Relaxed structures: Ag2HgSnTe4

In Ag2HgSnTe4, every Sn atom was replaced by Ge, Zr or Pb. Each began in the structure of Ag2HgSnTe4, and the atoms and the lattice relaxed within its symmetry.

Ag2HgSnTe4 (I-42m), relaxed in N12 (VASP):
{"group": "I-42m", "cell": {"a": 6.457, "c": 12.865}, "sites": [["Ag", "4d", 0, 0.5, 0.25], ["Hg", "2a", 0, 0, 0], ["Sn", "2b", 0, 0, 0.5], ["Te", "8i", 0.2447, 0.2447, 0.6299]]}

Ag2HgSnTe4 (I-42m), relaxed in r2SCAN+SOC (our DFT code):
{"group": "I-42m", "cell": {"a": 6.464, "c": 12.995}, "sites": [["Ag", "4d", 0, 0.5, 0.25], ["Hg", "2a", 0, 0, 0], ["Sn", "2b", 0, 0, 0.5], ["Te", "8i", 0.2462, 0.2462, 0.6288]]}

Ag2HgSnTe4 (I-42m), relaxed in r2SCAN50 (our DFT code):
{"group": "I-42m", "cell": {"a": 6.366, "c": 13.101}, "sites": [["Ag", "4d", 0, 0.5, 0.25], ["Hg", "2a", 0, 0, 0], ["Sn", "2b", 0, 0, 0.5], ["Te", "8i", 0.2438, 0.2438, 0.6246]]}

Ag2HgGeTe4 (I-42m), relaxed in N12 (VASP):
{"group": "I-42m", "cell": {"a": 6.362, "c": 12.589}, "sites": [["Ag", "4d", 0, 0.5, 0.25], ["Ge", "2b", 0, 0, 0.5], ["Hg", "2a", 0, 0, 0], ["Te", "8i", 0.2324, 0.2324, 0.6255]]}

Ag2HgGeTe4 (I-42m), relaxed in r2SCAN+SOC (our DFT code):
{"group": "I-42m", "cell": {"a": 6.365, "c": 12.734}, "sites": [["Ag", "4d", 0, 0.5, 0.25], ["Ge", "2b", 0, 0, 0.5], ["Hg", "2a", 0, 0, 0], ["Te", "8i", 0.234, 0.234, 0.6244]]}

Ag2HgZrTe4 (I-42m), relaxed in PBEsol (our DFT code):
{"group": "I-42m", "cell": {"a": 6.419, "c": 12.686}, "sites": [["Ag", "4d", 0, 0.5, 0.25], ["Hg", "2a", 0, 0, 0], ["Te", "8i", 0.2445, 0.2445, 0.6284], ["Zr", "2b", 0, 0, 0.5]]}

Ag2HgZrTe4 (I-42m), relaxed in N12 (VASP):
{"group": "I-42m", "cell": {"a": 6.455, "c": 12.824}, "sites": [["Ag", "4d", 0, 0.5, 0.25], ["Hg", "2a", 0, 0, 0], ["Te", "8i", 0.2422, 0.2422, 0.627], ["Zr", "2b", 0, 0, 0.5]]}

Ag2HgZrTe4 (I-42m), relaxed in r2SCAN50 (our DFT code):
{"group": "I-42m", "cell": {"a": 6.429, "c": 13.034}, "sites": [["Ag", "4d", 0, 0.5, 0.25], ["Hg", "2a", 0, 0, 0], ["Te", "8i", 0.2447, 0.2447, 0.6235], ["Zr", "2b", 0, 0, 0.5]]}

Ag2HgPbTe4 (I-42m), relaxed in PBEsol (our DFT code):
{"group": "I-42m", "cell": {"a": 6.496, "c": 12.761}, "sites": [["Ag", "4d", 0, 0.5, 0.25], ["Hg", "2a", 0, 0, 0], ["Pb", "2b", 0, 0, 0.5], ["Te", "8i", 0.2433, 0.2433, 0.1354]]}

Ag2HgPbTe4 (I-42m), relaxed in N12 (VASP):
{"group": "I-42m", "cell": {"a": 6.532, "c": 12.897}, "sites": [["Ag", "4d", 0, 0.5, 0.25], ["Hg", "2a", 0, 0, 0], ["Pb", "2b", 0, 0, 0.5], ["Te", "8i", 0.2455, 0.2455, 0.1342]]}

Ag2HgPbTe4 (I-42m), relaxed in r2SCAN+SOC (our DFT code):
{"group": "I-42m", "cell": {"a": 6.541, "c": 12.995}, "sites": [["Ag", "4d", 0, 0.5, 0.25], ["Hg", "2a", 0, 0, 0], ["Pb", "2b", 0, 0, 0.5], ["Te", "8i", 0.2444, 0.2444, 0.1329]]}

Ag2HgGeTe4 (I-42m), held on the lattice of Ag2HgSnTe4, relaxed in r2SCAN (our DFT code):
{"group": "I-42m", "cell": {"a": 6.474, "c": 12.98}, "sites": [["Ag", "4d", 0, 0.5, 0.25], ["Ge", "2b", 0, 0, 0.5], ["Hg", "2a", 0, 0, 0], ["Te", "8i", 0.2316, 0.2316, 0.6238]]}

Ag2HgGeTe4 (I-42m), held on the lattice of Ag2HgSnTe4, relaxed in PBEsol (our DFT code):
{"group": "I-42m", "cell": {"a": 6.425, "c": 12.742}, "sites": [["Ag", "4d", 0, 0.5, 0.25], ["Ge", "2b", 0, 0, 0.5], ["Hg", "2a", 0, 0, 0], ["Te", "8i", 0.2344, 0.2344, 0.6264]]}

Ag2HgGeTe4 (I-42m), held on the lattice of Ag2HgSnTe4, relaxed in N12 (VASP):
{"group": "I-42m", "cell": {"a": 6.456, "c": 12.869}, "sites": [["Ag", "4d", 0, 0.5, 0.25], ["Ge", "2b", 0, 0, 0.5], ["Hg", "2a", 0, 0, 0], ["Te", "8i", 0.2313, 0.2313, 0.6248]]}

Ag2HgGeTe4 (I-42m), held on the lattice of Ag2HgSnTe4, relaxed in r2SCAN+SOC (our DFT code):
{"group": "I-42m", "cell": {"a": 6.464, "c": 12.995}, "sites": [["Ag", "4d", 0, 0.5, 0.25], ["Ge", "2b", 0, 0, 0.5], ["Hg", "2a", 0, 0, 0], ["Te", "8i", 0.2332, 0.2332, 0.6237]]}
